Relaxed structures: Ni4Ga3Ge

One point defect at a time was put into Ni4Ga3Ge: Ga-on-Ni antisite (next to 6 Ga, 1 Ge and 6 Ni); Ge-on-Ni antisite (next to 6 Ga, 1 Ge and 6 Ni). The perfect cell has 32 atoms. Its lattice was held, and the atoms relaxed.

Ni4Ga3Ge (R3), relaxed in r2SCAN:
{"group": "R3", "cell": {"a": 6.558, "c": 7.911}, "sites": [["Ga", "9b", 0.0426, 0.776, 0.7522], ["Ge", "3a", 0, 0, 0.2954], ["Ni", "3a", 0, 0, 0.9999], ["Ni", "9b", 0.0967, 0.4042, 0.1822]]}

Ni4Ga3Ge (R3), relaxed in r2SCAN+rVV10:
{"group": "R3", "cell": {"a": 6.534, "c": 7.886}, "sites": [["Ga", "9b", 0.1092, 0.7091, 0.9144], ["Ge", "3a", 0, 0, 0.7048], ["Ni", "3a", 0, 0, 0.0006], ["Ni", "9b", 0.0264, 0.2628, 0.4843]]}

A neutral Ga-on-Ni antisite (next to 6 Ga, 1 Ge and 6 Ni) in Ni4Ga3Ge (R3), 32-atom cell, relaxed in r2SCAN:
{"group": "R3", "cell": {"a": 13.116, "c": 7.911}, "sites": [["Ga", "3a", 0, 0, 0.012], ["Ga", "9b", 0.0167, 0.6321, 0.2497], ["Ga", "9b", 0.0197, 0.1393, 0.265], ["Ga", "9b", 0.0317, 0.2197, 0.5832], ["Ga", "9b", 0.1812, 0.4563, 0.5744], ["Ge", "3a", 0, 0, 0.6908], ["Ge", "9b", 0.0028, 0.5027, 0.7013], ["Ni", "9b", 0.047, 0.8515, 0.8169], ["Ni", "9b", 0.0498, 0.3498, 0.8152], ["Ni", "9b", 0.1375, 0.1241, 0.484], ["Ni", "9b", 0.1593, 0.7007, 0.8132], ["Ni", "9b", 0.1634, 0.8294, 0.3313]]}

A neutral Ga-on-Ni antisite (next to 6 Ga, 1 Ge and 6 Ni) in Ni4Ga3Ge (R3), 32-atom cell, relaxed in PBEsol:
{"group": "R3", "cell": {"a": 13.083, "c": 7.898}, "sites": [["Ga", "3a", 0, 0, 0.9874], ["Ga", "9b", 0.0511, 0.7011, 0.0835], ["Ga", "9b", 0.058, 0.2099, 0.0921], ["Ga", "9b", 0.1393, 0.0198, 0.7352], ["Ga", "9b", 0.1452, 0.4469, 0.0837], ["Ge", "3a", 0, 0, 0.3092], ["Ge", "9b", 0.1671, 0.8306, 0.6319], ["Ni", "9b", 0.0008, 0.5039, 0.0014], ["Ni", "9b", 0.0137, 0.8758, 0.5163], ["Ni", "9b", 0.0167, 0.3832, 0.5184], ["Ni", "9b", 0.0342, 0.8256, 0.8532], ["Ni", "9b", 0.1847, 0.7138, 0.8504]]}

A neutral Ga-on-Ni antisite (next to 6 Ga, 1 Ge and 6 Ni) in Ni4Ga3Ge (R3), 32-atom cell, relaxed in r2SCAN+rVV10:
{"group": "R3", "cell": {"a": 13.067, "c": 7.886}, "sites": [["Ga", "3a", 0, 0, 0.9879], ["Ga", "9b", 0.0512, 0.7012, 0.0836], ["Ga", "9b", 0.0581, 0.2102, 0.0923], ["Ga", "9b", 0.1391, 0.0196, 0.7353], ["Ga", "9b", 0.1453, 0.4469, 0.0837], ["Ge", "3a", 0, 0, 0.3089], ["Ge", "9b", 0.1669, 0.8307, 0.6318], ["Ni", "9b", 0.0006, 0.5038, 0.0015], ["Ni", "9b", 0.0137, 0.8761, 0.5161], ["Ni", "9b", 0.0167, 0.3832, 0.5183], ["Ni", "9b", 0.034, 0.8256, 0.8535], ["Ni", "9b", 0.185, 0.7139, 0.85]]}

A neutral Ge-on-Ni antisite (next to 6 Ga, 1 Ge and 6 Ni) in Ni4Ga3Ge (R3), 32-atom cell, relaxed in r2SCAN:
{"group": "R3", "cell": {"a": 13.116, "c": 7.911}, "sites": [["Ga", "9b", 0.0157, 0.6314, 0.2508], ["Ga", "9b", 0.0193, 0.1405, 0.2666], ["Ga", "9b", 0.0309, 0.219, 0.5839], ["Ga", "9b", 0.18, 0.4541, 0.5745], ["Ge", "3a", 0, 0, 0.0088], ["Ge", "3a", 0, 0, 0.6849], ["Ge", "9b", 0.0039, 0.5036, 0.7015], ["Ni", "9b", 0.0469, 0.8529, 0.8168], ["Ni", "9b", 0.0503, 0.3508, 0.8149], ["Ni", "9b", 0.139, 0.1258, 0.4819], ["Ni", "9b", 0.1584, 0.701, 0.8147], ["Ni", "9b", 0.1628, 0.8286, 0.3317]]}

A neutral Ge-on-Ni antisite (next to 6 Ga, 1 Ge and 6 Ni) in Ni4Ga3Ge (R3), 32-atom cell, relaxed in PBEsol:
{"group": "R3", "cell": {"a": 13.083, "c": 7.898}, "sites": [["Ga", "9b", 0.0509, 0.7018, 0.0827], ["Ga", "9b", 0.0589, 0.2118, 0.0922], ["Ga", "9b", 0.1404, 0.0195, 0.7335], ["Ga", "9b", 0.1451, 0.4475, 0.0832], ["Ge", "3a", 0, 0, 0.3144], ["Ge", "3a", 0, 0, 0.9897], ["Ge", "9b", 0.1674, 0.8296, 0.6316], ["Ni", "9b", 0.001, 0.5048, 0.001], ["Ni", "9b", 0.0135, 0.8743, 0.5182], ["Ni", "9b", 0.0175, 0.3837, 0.5187], ["Ni", "9b", 0.0346, 0.8246, 0.8516], ["Ni", "9b", 0.1859, 0.7139, 0.8508]]}

A neutral Ge-on-Ni antisite (next to 6 Ga, 1 Ge and 6 Ni) in Ni4Ga3Ge (R3), 32-atom cell, relaxed in r2SCAN+rVV10:
{"group": "R3", "cell": {"a": 13.067, "c": 7.886}, "sites": [["Ga", "9b", 0.051, 0.702, 0.0826], ["Ga", "9b", 0.059, 0.2123, 0.0923], ["Ga", "9b", 0.1403, 0.0193, 0.7336], ["Ga", "9b", 0.1453, 0.4476, 0.083], ["Ge", "3a", 0, 0, 0.3147], ["Ge", "3a", 0, 0, 0.9908], ["Ge", "9b", 0.167, 0.8298, 0.6315], ["Ni", "9b", 0.0008, 0.5047, 0.0011], ["Ni", "9b", 0.0135, 0.8744, 0.5182], ["Ni", "9b", 0.0176, 0.3837, 0.5186], ["Ni", "9b", 0.0342, 0.8248, 0.8521], ["Ni", "9b", 0.1865, 0.7138, 0.8501]]}
